Relaxed structures from a DFT study of SiCl4 adsorbed on Ru(0001), with a full layer of H in fcc hollows

They can include metastable forms and reference structures, such as a clean host or a free molecule. Learned potentials proposed many of the starting structures, and made any amorphous part.

A slab (Cl4H16Ru64Si), relaxed in r2SCAN+rVV10 with the first 32 atoms held:
85
Lattice="10.788 0 0 -5.394 9.3427 0 0 0 28" pbc="T T F"
Ru 0 1.557 5
Ru 2.697 1.557 5
Ru 5.394 1.557 5
Ru 8.091 1.557 5
Ru -1.349 3.893 5
Ru 1.349 3.893 5
Ru 4.045 3.893 5
Ru 6.743 3.893 5
Ru -2.697 6.229 5
Ru 0 6.229 5
Ru 2.697 6.229 5
Ru 5.394 6.229 5
Ru -4.045 8.564 5
Ru -1.349 8.564 5
Ru 1.349 8.564 5
Ru 4.045 8.564 5
Ru 1.349 0.779 7.126
Ru 4.045 0.779 7.126
Ru 6.743 0.779 7.126
Ru 9.44 0.779 7.126
Ru 0 3.114 7.126
Ru 2.697 3.114 7.126
Ru 5.394 3.114 7.126
Ru 8.091 3.114 7.126
Ru -1.349 5.45 7.126
Ru 1.349 5.45 7.126
Ru 4.045 5.45 7.126
Ru 6.743 5.45 7.126
Ru -2.697 7.786 7.126
Ru 0 7.786 7.126
Ru 2.697 7.786 7.126
Ru 5.394 7.786 7.126
Ru 0.006 1.554 9.232
Ru 2.702 1.555 9.233
Ru 5.399 1.555 9.233
Ru 8.096 1.555 9.232
Ru -1.343 3.89 9.233
Ru 1.354 3.89 9.23
Ru 4.05 3.89 9.233
Ru 6.747 3.89 9.23
Ru -2.692 6.226 9.233
Ru 0.005 6.226 9.232
Ru 2.702 6.226 9.232
Ru 5.399 6.226 9.232
Ru -4.04 8.562 9.232
Ru -1.343 8.562 9.23
Ru 1.353 8.562 9.232
Ru 4.051 8.562 9.234
Ru 1.356 0.774 11.338
Ru 4.053 0.774 11.338
Ru 6.75 0.774 11.338
Ru 9.447 0.772 11.336
Ru 0.009 3.111 11.337
Ru 2.704 3.111 11.338
Ru 5.402 3.11 11.337
Ru 8.097 3.111 11.337
Ru -1.341 5.446 11.338
Ru 1.356 5.444 11.337
Ru 4.053 5.446 11.338
Ru 6.75 5.445 11.336
Ru -2.688 7.782 11.337
Ru 0.006 7.782 11.337
Ru 2.706 7.783 11.336
Ru 5.4 7.783 11.336
H -1.338 2.343 12.362
H 1.356 2.328 12.376
H 4.056 2.33 12.372
H 6.755 2.328 12.376
H -2.688 4.665 12.374
H 0.011 4.665 12.374
H 2.708 4.67 12.375
H 5.404 4.669 12.376
H -4.025 6.995 12.363
H -1.339 7.002 12.374
H 1.348 6.995 12.363
H 4.056 6.995 12.369
H -5.378 9.341 12.369
H -2.69 9.335 12.376
H 0.013 9.336 12.376
H 2.702 9.341 12.369
Cl 9.473 1.138 15.22
Cl 2.427 7.619 15.223
Cl 5.731 7.619 15.222
Si 4.079 8.574 15.896
Cl 4.08 8.576 17.917

A slab (Cl4H16Ru64Si), relaxed in r2SCAN+rVV10 with the first 32 atoms held:
85
Lattice="10.788 0 0 -5.394 9.3427 0 0 0 28" pbc="T T F"
Ru 0 1.557 5
Ru 2.697 1.557 5
Ru 5.394 1.557 5
Ru 8.091 1.557 5
Ru -1.349 3.893 5
Ru 1.349 3.893 5
Ru 4.045 3.893 5
Ru 6.743 3.893 5
Ru -2.697 6.229 5
Ru 0 6.229 5
Ru 2.697 6.229 5
Ru 5.394 6.229 5
Ru -4.045 8.564 5
Ru -1.349 8.564 5
Ru 1.349 8.564 5
Ru 4.045 8.564 5
Ru 1.349 0.779 7.126
Ru 4.045 0.779 7.126
Ru 6.743 0.779 7.126
Ru 9.44 0.779 7.126
Ru 0 3.114 7.126
Ru 2.697 3.114 7.126
Ru 5.394 3.114 7.126
Ru 8.091 3.114 7.126
Ru -1.349 5.45 7.126
Ru 1.349 5.45 7.126
Ru 4.045 5.45 7.126
Ru 6.743 5.45 7.126
Ru -2.697 7.786 7.126
Ru 0 7.786 7.126
Ru 2.697 7.786 7.126
Ru 5.394 7.786 7.126
Ru 0.005 1.554 9.232
Ru 2.702 1.554 9.233
Ru 5.399 1.554 9.233
Ru 8.096 1.554 9.233
Ru -1.343 3.89 9.234
Ru 1.354 3.89 9.232
Ru 4.051 3.891 9.23
Ru 6.747 3.89 9.232
Ru -2.692 6.226 9.232
Ru 0.005 6.226 9.232
Ru 2.702 6.226 9.233
Ru 5.399 6.226 9.232
Ru -4.041 8.561 9.23
Ru -1.343 8.562 9.233
Ru 1.354 8.561 9.23
Ru 4.051 8.561 9.233
Ru 1.356 0.773 11.337
Ru 4.053 0.774 11.338
Ru 6.75 0.773 11.337
Ru 9.447 0.774 11.338
Ru 0.006 3.111 11.336
Ru 2.706 3.111 11.337
Ru 5.4 3.111 11.337
Ru 8.101 3.111 11.336
Ru -1.341 5.444 11.336
Ru 1.356 5.446 11.338
Ru 4.053 5.445 11.337
Ru 6.75 5.446 11.338
Ru -2.691 7.782 11.337
Ru 0.009 7.782 11.337
Ru 2.704 7.782 11.338
Ru 5.402 7.782 11.337
H -1.338 2.323 12.369
H 1.369 2.324 12.363
H 4.056 2.331 12.374
H 6.742 2.324 12.363
H -2.693 4.669 12.369
H 0.016 4.67 12.369
H 2.704 4.664 12.376
H 5.407 4.665 12.376
H -4.033 6.999 12.376
H -1.338 7.014 12.362
H 1.356 6.999 12.375
H 4.056 7.002 12.372
H -5.384 9.34 12.376
H -2.688 9.337 12.374
H 0.012 9.336 12.375
H 2.708 9.341 12.376
Cl 0.326 2.939 15.225
Cl 7.809 2.938 15.226
Cl -1.327 5.801 15.223
Si -1.326 3.893 15.899
Cl -1.326 3.895 17.92

A slab (Cl4H16Ru64Si), relaxed in r2SCAN+rVV10 with the first 32 atoms held:
85
Lattice="10.788 0 0 -5.394 9.3427 0 0 0 28" pbc="T T F"
Ru 0 1.557 5
Ru 2.697 1.557 5
Ru 5.394 1.557 5
Ru 8.091 1.557 5
Ru -1.349 3.893 5
Ru 1.349 3.893 5
Ru 4.045 3.893 5
Ru 6.743 3.893 5
Ru -2.697 6.229 5
Ru 0 6.229 5
Ru 2.697 6.229 5
Ru 5.394 6.229 5
Ru -4.045 8.564 5
Ru -1.349 8.564 5
Ru 1.349 8.564 5
Ru 4.045 8.564 5
Ru 1.349 0.779 7.126
Ru 4.045 0.779 7.126
Ru 6.743 0.779 7.126
Ru 9.44 0.779 7.126
Ru 0 3.114 7.126
Ru 2.697 3.114 7.126
Ru 5.394 3.114 7.126
Ru 8.091 3.114 7.126
Ru -1.349 5.45 7.126
Ru 1.349 5.45 7.126
Ru 4.045 5.45 7.126
Ru 6.743 5.45 7.126
Ru -2.697 7.786 7.126
Ru 0 7.786 7.126
Ru 2.697 7.786 7.126
Ru 5.394 7.786 7.126
Ru 0.005 1.555 9.232
Ru 2.702 1.554 9.233
Ru 5.399 1.555 9.232
Ru 8.096 1.555 9.232
Ru -1.344 3.889 9.232
Ru 1.353 3.891 9.232
Ru 4.051 3.89 9.232
Ru 6.748 3.89 9.232
Ru -2.692 6.226 9.232
Ru 0.005 6.225 9.232
Ru 2.702 6.226 9.233
Ru 5.399 6.225 9.232
Ru -4.04 8.561 9.233
Ru -1.343 8.562 9.233
Ru 1.354 8.562 9.232
Ru 4.05 8.562 9.232
Ru 1.358 0.775 11.336
Ru 4.053 0.773 11.336
Ru 6.75 0.774 11.338
Ru 9.446 0.775 11.337
Ru 0.008 3.11 11.338
Ru 2.704 3.111 11.337
Ru 5.402 3.111 11.337
Ru 8.099 3.11 11.338
Ru -1.341 5.445 11.337
Ru 1.356 5.445 11.337
Ru 4.054 5.446 11.337
Ru 6.75 5.446 11.338
Ru -2.69 7.782 11.336
Ru 0.008 7.783 11.336
Ru 2.704 7.782 11.337
Ru 5.402 7.78 11.337
H -1.336 2.328 12.375
H 1.361 2.336 12.373
H 4.055 2.341 12.361
H 6.749 2.329 12.375
H -2.686 4.67 12.375
H 0.009 4.666 12.375
H 2.707 4.666 12.374
H 5.405 4.664 12.375
H -4.04 7.001 12.373
H -1.33 6.996 12.362
H 1.358 7.001 12.374
H 4.056 7.002 12.374
H -2.687 9.337 12.37
H 0.014 9.332 12.373
H 2.708 9.339 12.374
H 5.394 9.332 12.362
Cl 0.909 0.553 15.255
Cl 4.123 1.324 15.253
Cl -2.21 7.499 15.27
Si 2.738 0.015 15.933
Cl 2.737 0.027 17.955

A slab (Cl4H16Ru64Si), relaxed in rev-vdW-DF2 with the first 32 atoms held:
85
Lattice="10.8452 0 0 -5.4226 9.3922 0 0 0 28.1484" pbc="T T F"
Ru 0 1.565 5.027
Ru 2.711 1.565 5.027
Ru 5.423 1.565 5.027
Ru 8.134 1.565 5.027
Ru -1.356 3.914 5.027
Ru 1.356 3.914 5.027
Ru 4.066 3.914 5.027
Ru 6.779 3.914 5.027
Ru -2.711 6.262 5.027
Ru 0 6.262 5.027
Ru 2.711 6.262 5.027
Ru 5.423 6.262 5.027
Ru -4.066 8.609 5.027
Ru -1.356 8.609 5.027
Ru 1.356 8.609 5.027
Ru 4.066 8.609 5.027
Ru 1.356 0.783 7.164
Ru 4.066 0.783 7.164
Ru 6.779 0.783 7.164
Ru 9.49 0.783 7.164
Ru 0 3.131 7.164
Ru 2.711 3.131 7.164
Ru 5.423 3.131 7.164
Ru 8.134 3.131 7.164
Ru -1.356 5.479 7.164
Ru 1.356 5.479 7.164
Ru 4.066 5.479 7.164
Ru 6.779 5.479 7.164
Ru -2.711 7.827 7.164
Ru 0 7.827 7.164
Ru 2.711 7.827 7.164
Ru 5.423 7.827 7.164
Ru 0.005 1.563 9.281
Ru 2.716 1.563 9.281
Ru 5.427 1.563 9.281
Ru 8.139 1.563 9.281
Ru -1.351 3.911 9.281
Ru 1.361 3.91 9.279
Ru 4.072 3.91 9.281
Ru 6.783 3.91 9.28
Ru -2.706 6.259 9.281
Ru 0.005 6.259 9.281
Ru 2.716 6.258 9.28
Ru 5.428 6.258 9.28
Ru -4.062 8.607 9.281
Ru -1.351 8.607 9.279
Ru 1.36 8.607 9.28
Ru 4.072 8.607 9.281
Ru 1.362 0.779 11.397
Ru 4.074 0.778 11.397
Ru 6.785 0.779 11.396
Ru 9.496 0.777 11.394
Ru 0.008 3.127 11.396
Ru 2.717 3.127 11.397
Ru 5.43 3.127 11.396
Ru 8.14 3.127 11.396
Ru -1.349 5.475 11.397
Ru 1.363 5.474 11.395
Ru 4.074 5.475 11.396
Ru 6.785 5.474 11.396
Ru -2.704 7.823 11.396
Ru 0.006 7.824 11.395
Ru 2.719 7.824 11.394
Ru 5.428 7.824 11.394
H 1.363 2.341 12.443
H 4.076 2.343 12.441
H 6.79 2.341 12.443
H -1.346 2.351 12.434
H -2.703 4.691 12.442
H 0.01 4.691 12.442
H 2.721 4.694 12.443
H 5.431 4.694 12.443
H -4.051 7.035 12.434
H -1.346 7.04 12.442
H 1.358 7.035 12.432
H 4.075 7.034 12.437
H -5.409 9.389 12.438
H -2.705 9.386 12.443
H 0.012 9.386 12.443
H 2.716 9.388 12.437
Cl 9.427 1.074 15.353
Cl 2.343 7.585 15.351
Cl 5.669 7.585 15.353
Si 4.006 8.546 16.032
Cl 4.003 8.543 18.067

A slab (Cl4H16Ru64Si), relaxed in vdW-DF2 with the first 32 atoms held:
85
Lattice="11.1785 0 0 -5.5893 9.6809 0 0 0 29.0136" pbc="T T F"
Ru 0 1.613 5.181
Ru 2.795 1.613 5.181
Ru 5.589 1.613 5.181
Ru 8.384 1.613 5.181
Ru -1.398 4.034 5.181
Ru 1.398 4.034 5.181
Ru 4.191 4.034 5.181
Ru 6.987 4.034 5.181
Ru -2.795 6.455 5.181
Ru 0 6.455 5.181
Ru 2.795 6.455 5.181
Ru 5.589 6.455 5.181
Ru -4.191 8.874 5.181
Ru -1.398 8.874 5.181
Ru 1.398 8.874 5.181
Ru 4.191 8.874 5.181
Ru 1.398 0.807 7.384
Ru 4.191 0.807 7.384
Ru 6.987 0.807 7.384
Ru 9.782 0.807 7.384
Ru 0 3.227 7.384
Ru 2.795 3.227 7.384
Ru 5.589 3.227 7.384
Ru 8.384 3.227 7.384
Ru -1.398 5.647 7.384
Ru 1.398 5.647 7.384
Ru 4.191 5.647 7.384
Ru 6.987 5.647 7.384
Ru -2.795 8.068 7.384
Ru 0 8.068 7.384
Ru 2.795 8.068 7.384
Ru 5.589 8.068 7.384
Ru 0.006 1.611 9.566
Ru 2.8 1.611 9.567
Ru 5.595 1.611 9.566
Ru 8.389 1.611 9.566
Ru -1.392 4.031 9.566
Ru 1.403 4.03 9.565
Ru 4.198 4.03 9.566
Ru 6.992 4.03 9.565
Ru -2.789 6.451 9.566
Ru 0.005 6.451 9.566
Ru 2.8 6.451 9.566
Ru 5.595 6.45 9.565
Ru -4.186 8.872 9.565
Ru -1.392 8.872 9.565
Ru 1.403 8.871 9.566
Ru 4.198 8.871 9.566
Ru 1.404 0.803 11.747
Ru 4.198 0.803 11.748
Ru 6.994 0.803 11.748
Ru 9.788 0.802 11.744
Ru 0.007 3.224 11.747
Ru 2.8 3.224 11.748
Ru 5.596 3.224 11.748
Ru 8.39 3.224 11.747
Ru -1.391 5.644 11.748
Ru 1.404 5.643 11.747
Ru 4.199 5.644 11.747
Ru 6.993 5.643 11.746
Ru -2.787 8.064 11.747
Ru 0.006 8.065 11.747
Ru 2.802 8.065 11.744
Ru 5.595 8.065 11.743
H 8.388 -0.001 12.765
H -1.391 2.424 12.763
H 1.401 2.415 12.771
H 4.198 2.417 12.768
H 6.995 2.415 12.771
H -2.789 4.837 12.77
H 0.007 4.836 12.771
H 2.802 4.84 12.771
H 5.595 4.84 12.771
H -4.179 7.254 12.762
H -1.391 7.258 12.77
H 1.398 7.254 12.765
H 4.2 7.254 12.764
H -5.58 9.678 12.764
H -2.791 9.676 12.771
H 0.009 9.677 12.771
Cl 9.948 1.127 15.801
Cl 2.67 7.903 15.801
Cl 6.031 7.892 15.799
Si 4.354 8.867 16.488
Cl 4.356 8.866 18.543
